Relaxed structures from a DFT study of HCN adsorbed on Ir(111) precovered with 3.9 C per nm²

They can include metastable forms and reference structures, such as a clean host or a free molecule. Learned potentials proposed many of the starting structures, and made any amorphous part.

A slab (C5HIr96N), relaxed in rev-vdW-DF2 with the first 64 atoms held:
103
Lattice="10.9144 0 0 -5.4572 9.4522 0 0 0 27.5" pbc="T T F"
Ir 1.364 0.788 6
Ir 4.093 0.788 6
Ir 6.822 0.788 6
Ir 9.55 0.788 6
Ir 0 3.151 6
Ir 2.729 3.151 6
Ir 5.457 3.151 6
Ir 8.186 3.151 6
Ir -1.364 5.514 6
Ir 1.364 5.514 6
Ir 4.093 5.514 6
Ir 6.822 5.514 6
Ir -2.729 7.877 6
Ir 0 7.877 6
Ir 2.729 7.877 6
Ir 5.457 7.877 6
Ir 0 0 8.228
Ir 2.729 0 8.228
Ir 5.457 0 8.228
Ir 8.186 0 8.228
Ir -1.364 2.363 8.228
Ir 1.364 2.363 8.228
Ir 4.093 2.363 8.228
Ir 6.822 2.363 8.228
Ir -2.729 4.726 8.228
Ir 0 4.726 8.228
Ir 2.729 4.726 8.228
Ir 5.457 4.726 8.228
Ir -4.093 7.089 8.228
Ir -1.364 7.089 8.228
Ir 1.364 7.089 8.228
Ir 4.093 7.089 8.228
Ir 0 1.575 10.456
Ir 2.729 1.575 10.456
Ir 5.457 1.575 10.456
Ir 8.186 1.575 10.456
Ir -1.364 3.938 10.456
Ir 1.364 3.938 10.456
Ir 4.093 3.938 10.456
Ir 6.822 3.938 10.456
Ir -2.729 6.301 10.456
Ir 0 6.301 10.456
Ir 2.729 6.301 10.456
Ir 5.457 6.301 10.456
Ir -4.093 8.665 10.456
Ir -1.364 8.665 10.456
Ir 1.364 8.665 10.456
Ir 4.093 8.665 10.456
Ir 1.364 0.788 12.684
Ir 4.093 0.788 12.684
Ir 6.822 0.788 12.684
Ir 9.55 0.788 12.684
Ir 0 3.151 12.684
Ir 2.729 3.151 12.684
Ir 5.457 3.151 12.684
Ir 8.186 3.151 12.684
Ir -1.364 5.514 12.684
Ir 1.364 5.514 12.684
Ir 4.093 5.514 12.684
Ir 6.822 5.514 12.684
Ir -2.729 7.877 12.684
Ir 0 7.877 12.684
Ir 2.729 7.877 12.684
Ir 5.457 7.877 12.684
Ir 0.002 0.001 14.863
Ir 8.195 0.006 14.897
Ir -1.361 2.36 14.922
Ir 1.377 2.356 14.924
Ir 4.101 2.368 14.896
Ir 6.828 2.366 14.862
Ir -2.702 4.71 14.944
Ir 0.004 4.725 14.922
Ir 2.728 4.724 14.863
Ir 5.457 4.717 14.897
Ir -4.085 7.094 14.897
Ir -1.363 7.082 14.862
Ir 1.364 7.078 14.897
Ir 4.107 7.081 14.923
Ir -2.728 9.443 14.897
Ir 0.016 9.443 14.926
Ir 2.777 1.548 17.069
Ir 8.209 1.54 17.123
Ir 4.131 3.917 17.134
Ir 0.043 6.299 17.123
Ir 5.499 6.277 17.071
Ir -4.055 8.642 17.134
Ir 1.415 8.635 17.073
Ir 5.412 1.543 17.165
Ir 0.018 1.612 17.157
Ir -1.322 3.914 17.237
Ir 1.341 3.905 17.157
Ir 6.81 3.995 17.154
Ir -2.783 6.283 17.154
Ir 2.735 6.356 17.168
Ir 4.049 8.632 17.168
Ir -1.359 8.72 17.165
C 6.837 2.357 18.215
C 2.748 4.716 18.224
C -1.351 7.079 18.215
C -5.439 9.44 18.224
N -1.35 3.929 19.189
C -1.377 3.943 20.345
H -1.402 3.955 21.417

A slab (C5HIr96N), relaxed in rev-vdW-DF2 with the first 64 atoms held:
103
Lattice="10.9144 0 0 -5.4572 9.4522 0 0 0 27.5" pbc="T T F"
Ir 1.364 0.788 6
Ir 4.093 0.788 6
Ir 6.822 0.788 6
Ir 9.55 0.788 6
Ir 0 3.151 6
Ir 2.729 3.151 6
Ir 5.457 3.151 6
Ir 8.186 3.151 6
Ir -1.364 5.514 6
Ir 1.364 5.514 6
Ir 4.093 5.514 6
Ir 6.822 5.514 6
Ir -2.729 7.877 6
Ir 0 7.877 6
Ir 2.729 7.877 6
Ir 5.457 7.877 6
Ir 0 0 8.228
Ir 2.729 0 8.228
Ir 5.457 0 8.228
Ir 8.186 0 8.228
Ir -1.364 2.363 8.228
Ir 1.364 2.363 8.228
Ir 4.093 2.363 8.228
Ir 6.822 2.363 8.228
Ir -2.729 4.726 8.228
Ir 0 4.726 8.228
Ir 2.729 4.726 8.228
Ir 5.457 4.726 8.228
Ir -4.093 7.089 8.228
Ir -1.364 7.089 8.228
Ir 1.364 7.089 8.228
Ir 4.093 7.089 8.228
Ir 0 1.575 10.456
Ir 2.729 1.575 10.456
Ir 5.457 1.575 10.456
Ir 8.186 1.575 10.456
Ir -1.364 3.938 10.456
Ir 1.364 3.938 10.456
Ir 4.093 3.938 10.456
Ir 6.822 3.938 10.456
Ir -2.729 6.301 10.456
Ir 0 6.301 10.456
Ir 2.729 6.301 10.456
Ir 5.457 6.301 10.456
Ir -4.093 8.665 10.456
Ir -1.364 8.665 10.456
Ir 1.364 8.665 10.456
Ir 4.093 8.665 10.456
Ir 1.364 0.788 12.684
Ir 4.093 0.788 12.684
Ir 6.822 0.788 12.684
Ir 9.55 0.788 12.684
Ir 0 3.151 12.684
Ir 2.729 3.151 12.684
Ir 5.457 3.151 12.684
Ir 8.186 3.151 12.684
Ir -1.364 5.514 12.684
Ir 1.364 5.514 12.684
Ir 4.093 5.514 12.684
Ir 6.822 5.514 12.684
Ir -2.729 7.877 12.684
Ir 0 7.877 12.684
Ir 2.729 7.877 12.684
Ir 5.457 7.877 12.684
Ir 2.74 0.014 14.91
Ir 5.47 0.004 14.883
Ir 8.18 0.006 14.924
Ir 10.912 -0.001 14.865
Ir -1.357 2.358 14.912
Ir 1.36 2.352 14.904
Ir 4.114 2.364 14.921
Ir 6.817 2.355 14.874
Ir -2.715 4.72 14.907
Ir 0.006 4.724 14.858
Ir 2.728 4.731 14.915
Ir 5.443 4.705 14.908
Ir -4.095 7.099 14.883
Ir -1.342 7.088 14.905
Ir 1.372 7.078 14.916
Ir 4.097 7.089 14.901
Ir 5.502 6.292 17.047
Ir 0.021 1.593 17.145
Ir 2.75 1.609 17.068
Ir 8.23 1.586 17.138
Ir -1.38 3.926 17.136
Ir 1.428 3.884 17.122
Ir 6.848 4.038 17.145
Ir -2.762 6.335 17.076
Ir 0.014 6.329 17.137
Ir 4.082 3.956 17.206
Ir 2.798 6.334 17.191
Ir -4.03 8.627 17.162
Ir -1.417 8.61 17.156
Ir 1.419 8.592 17.164
Ir 4.061 8.641 17.172
Ir 5.429 1.593 17.252
C 6.924 2.462 18.241
C 0.035 4.712 18.194
C -0.001 9.325 18.243
C -5.435 9.445 18.23
N 3.817 4.589 19.114
C 3.25 5.711 19.106
H 2.995 6.298 20.002

A slab (C5HIr96N), relaxed in rev-vdW-DF2 with the first 64 atoms held:
103
Lattice="10.9144 0 0 -5.4572 9.4522 0 0 0 27.5" pbc="T T F"
Ir 1.364 0.788 6
Ir 4.093 0.788 6
Ir 6.822 0.788 6
Ir 9.55 0.788 6
Ir 0 3.151 6
Ir 2.729 3.151 6
Ir 5.457 3.151 6
Ir 8.186 3.151 6
Ir -1.364 5.514 6
Ir 1.364 5.514 6
Ir 4.093 5.514 6
Ir 6.822 5.514 6
Ir -2.729 7.877 6
Ir 0 7.877 6
Ir 2.729 7.877 6
Ir 5.457 7.877 6
Ir 0 0 8.228
Ir 2.729 0 8.228
Ir 5.457 0 8.228
Ir 8.186 0 8.228
Ir -1.364 2.363 8.228
Ir 1.364 2.363 8.228
Ir 4.093 2.363 8.228
Ir 6.822 2.363 8.228
Ir -2.729 4.726 8.228
Ir 0 4.726 8.228
Ir 2.729 4.726 8.228
Ir 5.457 4.726 8.228
Ir -4.093 7.089 8.228
Ir -1.364 7.089 8.228
Ir 1.364 7.089 8.228
Ir 4.093 7.089 8.228
Ir 0 1.575 10.456
Ir 2.729 1.575 10.456
Ir 5.457 1.575 10.456
Ir 8.186 1.575 10.456
Ir -1.364 3.938 10.456
Ir 1.364 3.938 10.456
Ir 4.093 3.938 10.456
Ir 6.822 3.938 10.456
Ir -2.729 6.301 10.456
Ir 0 6.301 10.456
Ir 2.729 6.301 10.456
Ir 5.457 6.301 10.456
Ir -4.093 8.665 10.456
Ir -1.364 8.665 10.456
Ir 1.364 8.665 10.456
Ir 4.093 8.665 10.456
Ir 1.364 0.788 12.684
Ir 4.093 0.788 12.684
Ir 6.822 0.788 12.684
Ir 9.55 0.788 12.684
Ir 0 3.151 12.684
Ir 2.729 3.151 12.684
Ir 5.457 3.151 12.684
Ir 8.186 3.151 12.684
Ir -1.364 5.514 12.684
Ir 1.364 5.514 12.684
Ir 4.093 5.514 12.684
Ir 6.822 5.514 12.684
Ir -2.729 7.877 12.684
Ir 0 7.877 12.684
Ir 2.729 7.877 12.684
Ir 5.457 7.877 12.684
Ir 4.107 2.348 14.9
Ir 1.366 2.351 14.905
Ir 6.825 2.367 14.867
Ir 9.541 2.366 14.903
Ir -2.71 4.713 14.929
Ir -0.006 4.727 14.911
Ir 2.742 4.735 14.884
Ir 5.46 4.727 14.914
Ir -4.08 7.092 14.92
Ir -1.368 7.09 14.879
Ir 1.367 7.091 14.9
Ir 4.103 7.088 14.869
Ir -2.719 9.443 14.869
Ir -0.007 9.446 14.927
Ir 2.727 9.446 14.905
Ir 5.462 9.439 14.899
Ir 8.248 1.527 17.138
Ir -0.019 1.572 17.066
Ir 5.44 1.558 17.137
Ir 1.404 3.941 17.086
Ir 4.069 3.925 17.061
Ir -2.755 6.248 17.149
Ir 0.086 6.255 17.14
Ir -4.129 8.671 17.138
Ir 1.375 8.65 17.061
Ir 2.729 1.667 17.155
Ir -1.305 3.902 17.224
Ir 6.814 3.987 17.153
Ir 2.698 6.259 17.159
Ir 5.514 6.272 17.173
Ir -1.322 8.67 17.249
Ir 4.101 8.713 17.165
C 2.63 0.083 18.243
C 6.844 2.35 18.211
C 4.102 7.082 18.23
C -1.328 6.944 18.251
N -1.306 3.88 19.177
C -1.328 3.881 20.333
H -1.343 3.875 21.406

A slab (C5HIr96N), relaxed in rev-vdW-DF2 with the first 64 atoms held:
103
Lattice="10.9144 0 0 -5.4572 9.4522 0 0 0 27.5" pbc="T T F"
Ir 1.364 0.788 6
Ir 4.093 0.788 6
Ir 6.822 0.788 6
Ir 9.55 0.788 6
Ir 0 3.151 6
Ir 2.729 3.151 6
Ir 5.457 3.151 6
Ir 8.186 3.151 6
Ir -1.364 5.514 6
Ir 1.364 5.514 6
Ir 4.093 5.514 6
Ir 6.822 5.514 6
Ir -2.729 7.877 6
Ir 0 7.877 6
Ir 2.729 7.877 6
Ir 5.457 7.877 6
Ir 0 0 8.228
Ir 2.729 0 8.228
Ir 5.457 0 8.228
Ir 8.186 0 8.228
Ir -1.364 2.363 8.228
Ir 1.364 2.363 8.228
Ir 4.093 2.363 8.228
Ir 6.822 2.363 8.228
Ir -2.729 4.726 8.228
Ir 0 4.726 8.228
Ir 2.729 4.726 8.228
Ir 5.457 4.726 8.228
Ir -4.093 7.089 8.228
Ir -1.364 7.089 8.228
Ir 1.364 7.089 8.228
Ir 4.093 7.089 8.228
Ir 0 1.575 10.456
Ir 2.729 1.575 10.456
Ir 5.457 1.575 10.456
Ir 8.186 1.575 10.456
Ir -1.364 3.938 10.456
Ir 1.364 3.938 10.456
Ir 4.093 3.938 10.456
Ir 6.822 3.938 10.456
Ir -2.729 6.301 10.456
Ir 0 6.301 10.456
Ir 2.729 6.301 10.456
Ir 5.457 6.301 10.456
Ir -4.093 8.665 10.456
Ir -1.364 8.665 10.456
Ir 1.364 8.665 10.456
Ir 4.093 8.665 10.456
Ir 1.364 0.788 12.684
Ir 4.093 0.788 12.684
Ir 6.822 0.788 12.684
Ir 9.55 0.788 12.684
Ir 0 3.151 12.684
Ir 2.729 3.151 12.684
Ir 5.457 3.151 12.684
Ir 8.186 3.151 12.684
Ir -1.364 5.514 12.684
Ir 1.364 5.514 12.684
Ir 4.093 5.514 12.684
Ir 6.822 5.514 12.684
Ir -2.729 7.877 12.684
Ir 0 7.877 12.684
Ir 2.729 7.877 12.684
Ir 5.457 7.877 12.684
Ir 0.015 0.005 14.89
Ir 2.733 0.004 14.863
Ir 1.371 2.346 14.898
Ir -1.367 2.369 14.902
Ir 4.123 2.364 14.919
Ir 6.826 2.372 14.868
Ir 0.007 4.721 14.911
Ir 2.71 4.716 14.947
Ir 5.461 4.717 14.875
Ir 8.175 4.711 14.904
Ir -4.077 7.074 14.915
Ir -1.362 7.1 14.896
Ir 1.367 7.084 14.858
Ir 4.091 7.082 14.909
Ir 0.008 9.449 14.906
Ir 2.732 9.441 14.916
Ir 5.473 1.535 17.14
Ir 8.281 1.515 17.149
Ir 2.788 1.604 17.141
Ir -2.69 6.269 17.063
Ir -0.048 6.302 17.146
Ir 2.768 6.283 17.136
Ir -4.125 8.622 17.147
Ir -1.326 8.636 17.129
Ir 1.395 8.689 17.144
Ir 4.175 8.698 17.087
Ir -0.008 1.569 17.159
Ir 1.398 3.881 17.201
Ir 4.043 3.93 17.166
Ir -1.34 3.982 17.158
Ir 5.457 6.372 17.158
Ir 6.885 3.957 17.252
C 1.377 7.079 18.218
C -2.712 9.435 18.211
C 6.881 2.22 18.251
C 5.378 4.796 18.254
N 0.511 2.637 18.81
C -0.169 3.774 18.804
H -0.167 4.44 19.68

A slab (C5HIr96N), relaxed in rev-vdW-DF2 with the first 64 atoms held:
103
Lattice="10.9144 0 0 -5.4572 9.4522 0 0 0 27.5" pbc="T T F"
Ir 1.364 0.788 6
Ir 4.093 0.788 6
Ir 6.822 0.788 6
Ir 9.55 0.788 6
Ir 0 3.151 6
Ir 2.729 3.151 6
Ir 5.457 3.151 6
Ir 8.186 3.151 6
Ir -1.364 5.514 6
Ir 1.364 5.514 6
Ir 4.093 5.514 6
Ir 6.822 5.514 6
Ir -2.729 7.877 6
Ir 0 7.877 6
Ir 2.729 7.877 6
Ir 5.457 7.877 6
Ir 0 0 8.228
Ir 2.729 0 8.228
Ir 5.457 0 8.228
Ir 8.186 0 8.228
Ir -1.364 2.363 8.228
Ir 1.364 2.363 8.228
Ir 4.093 2.363 8.228
Ir 6.822 2.363 8.228
Ir -2.729 4.726 8.228
Ir 0 4.726 8.228
Ir 2.729 4.726 8.228
Ir 5.457 4.726 8.228
Ir -4.093 7.089 8.228
Ir -1.364 7.089 8.228
Ir 1.364 7.089 8.228
Ir 4.093 7.089 8.228
Ir 0 1.575 10.456
Ir 2.729 1.575 10.456
Ir 5.457 1.575 10.456
Ir 8.186 1.575 10.456
Ir -1.364 3.938 10.456
Ir 1.364 3.938 10.456
Ir 4.093 3.938 10.456
Ir 6.822 3.938 10.456
Ir -2.729 6.301 10.456
Ir 0 6.301 10.456
Ir 2.729 6.301 10.456
Ir 5.457 6.301 10.456
Ir -4.093 8.665 10.456
Ir -1.364 8.665 10.456
Ir 1.364 8.665 10.456
Ir 4.093 8.665 10.456
Ir 1.364 0.788 12.684
Ir 4.093 0.788 12.684
Ir 6.822 0.788 12.684
Ir 9.55 0.788 12.684
Ir 0 3.151 12.684
Ir 2.729 3.151 12.684
Ir 5.457 3.151 12.684
Ir 8.186 3.151 12.684
Ir -1.364 5.514 12.684
Ir 1.364 5.514 12.684
Ir 4.093 5.514 12.684
Ir 6.822 5.514 12.684
Ir -2.729 7.877 12.684
Ir 0 7.877 12.684
Ir 2.729 7.877 12.684
Ir 5.457 7.877 12.684
Ir 2.726 0.004 14.892
Ir 5.47 0.011 14.912
Ir 10.91 0 14.878
Ir 1.382 2.352 14.916
Ir 4.085 2.367 14.89
Ir 6.839 2.357 14.902
Ir 9.554 2.351 14.92
Ir -2.725 4.718 14.873
Ir -0.002 4.726 14.919
Ir 2.726 4.72 14.868
Ir 5.463 4.72 14.906
Ir -1.362 7.099 14.932
Ir 1.379 7.081 14.895
Ir 4.096 7.092 14.921
Ir 6.823 7.079 14.895
Ir 2.74 9.448 14.867
Ir 2.763 1.542 17.143
Ir 0.038 1.624 17.149
Ir 5.459 1.602 17.143
Ir 8.178 1.6 17.134
Ir 0.011 6.32 17.07
Ir 2.735 6.313 17.134
Ir 5.474 6.284 17.055
Ir -4.047 8.593 17.134
Ir 1.329 8.595 17.137
Ir -1.307 3.901 17.17
Ir 1.326 3.898 17.16
Ir 4.158 3.899 17.153
Ir 6.776 3.893 17.17
Ir -2.71 6.342 17.16
Ir -1.358 8.624 17.233
Ir 4.113 8.613 17.241
C 0.137 0.04 18.249
C 8.08 0.034 18.241
C -2.721 4.715 18.222
C 2.754 4.706 18.216
N 3.43 0.588 18.809
C 4.753 0.663 18.796
H 5.355 0.367 19.668

A slab (C4Ir96), relaxed in rev-vdW-DF2 with the first 64 atoms held:
100
Lattice="10.9144 0 0 -5.4572 9.4522 0 0 0 27.5" pbc="T T F"
Ir 1.364 0.788 6
Ir 4.093 0.788 6
Ir 6.822 0.788 6
Ir 9.55 0.788 6
Ir 0 3.151 6
Ir 2.729 3.151 6
Ir 5.457 3.151 6
Ir 8.186 3.151 6
Ir -1.364 5.514 6
Ir 1.364 5.514 6
Ir 4.093 5.514 6
Ir 6.822 5.514 6
Ir -2.729 7.877 6
Ir 0 7.877 6
Ir 2.729 7.877 6
Ir 5.457 7.877 6
Ir 0 0 8.228
Ir 2.729 0 8.228
Ir 5.457 0 8.228
Ir 8.186 0 8.228
Ir -1.364 2.363 8.228
Ir 1.364 2.363 8.228
Ir 4.093 2.363 8.228
Ir 6.822 2.363 8.228
Ir -2.729 4.726 8.228
Ir 0 4.726 8.228
Ir 2.729 4.726 8.228
Ir 5.457 4.726 8.228
Ir -4.093 7.089 8.228
Ir -1.364 7.089 8.228
Ir 1.364 7.089 8.228
Ir 4.093 7.089 8.228
Ir 0 1.575 10.456
Ir 2.729 1.575 10.456
Ir 5.457 1.575 10.456
Ir 8.186 1.575 10.456
Ir -1.364 3.938 10.456
Ir 1.364 3.938 10.456
Ir 4.093 3.938 10.456
Ir 6.822 3.938 10.456
Ir -2.729 6.301 10.456
Ir 0 6.301 10.456
Ir 2.729 6.301 10.456
Ir 5.457 6.301 10.456
Ir -4.093 8.665 10.456
Ir -1.364 8.665 10.456
Ir 1.364 8.665 10.456
Ir 4.093 8.665 10.456
Ir 1.364 0.788 12.684
Ir 4.093 0.788 12.684
Ir 6.822 0.788 12.684
Ir 9.55 0.788 12.684
Ir 0 3.151 12.684
Ir 2.729 3.151 12.684
Ir 5.457 3.151 12.684
Ir 8.186 3.151 12.684
Ir -1.364 5.514 12.684
Ir 1.364 5.514 12.684
Ir 4.093 5.514 12.684
Ir 6.822 5.514 12.684
Ir -2.729 7.877 12.684
Ir 0 7.877 12.684
Ir 2.729 7.877 12.684
Ir 5.457 7.877 12.684
Ir 8.195 0.005 14.9
Ir 1.38 2.354 14.926
Ir 4.102 2.368 14.9
Ir 6.824 2.361 14.867
Ir 9.55 2.352 14.901
Ir -2.713 4.717 14.926
Ir 0.009 4.731 14.901
Ir 2.731 4.725 14.867
Ir 5.457 4.716 14.9
Ir -4.084 7.094 14.901
Ir -1.362 7.088 14.867
Ir 1.365 7.079 14.901
Ir 4.108 7.08 14.926
Ir -2.729 9.442 14.9
Ir 0.016 9.443 14.926
Ir -5.455 9.451 14.867
Ir 2.774 1.549 17.074
Ir 8.222 1.555 17.137
Ir -1.319 3.912 17.074
Ir 4.128 3.918 17.137
Ir 0.036 6.281 17.137
Ir 5.502 6.276 17.074
Ir -4.057 8.644 17.137
Ir 1.41 8.638 17.075
Ir 5.411 1.544 17.168
Ir 0.004 1.631 17.169
Ir 1.318 3.907 17.169
Ir 6.826 3.994 17.168
Ir -2.775 6.27 17.169
Ir 2.733 6.357 17.169
Ir 4.047 8.633 17.169
Ir -1.36 8.72 17.168
C 6.838 2.354 18.219
C 2.745 4.717 18.219
C -1.348 7.08 18.219
C -5.441 9.443 18.219
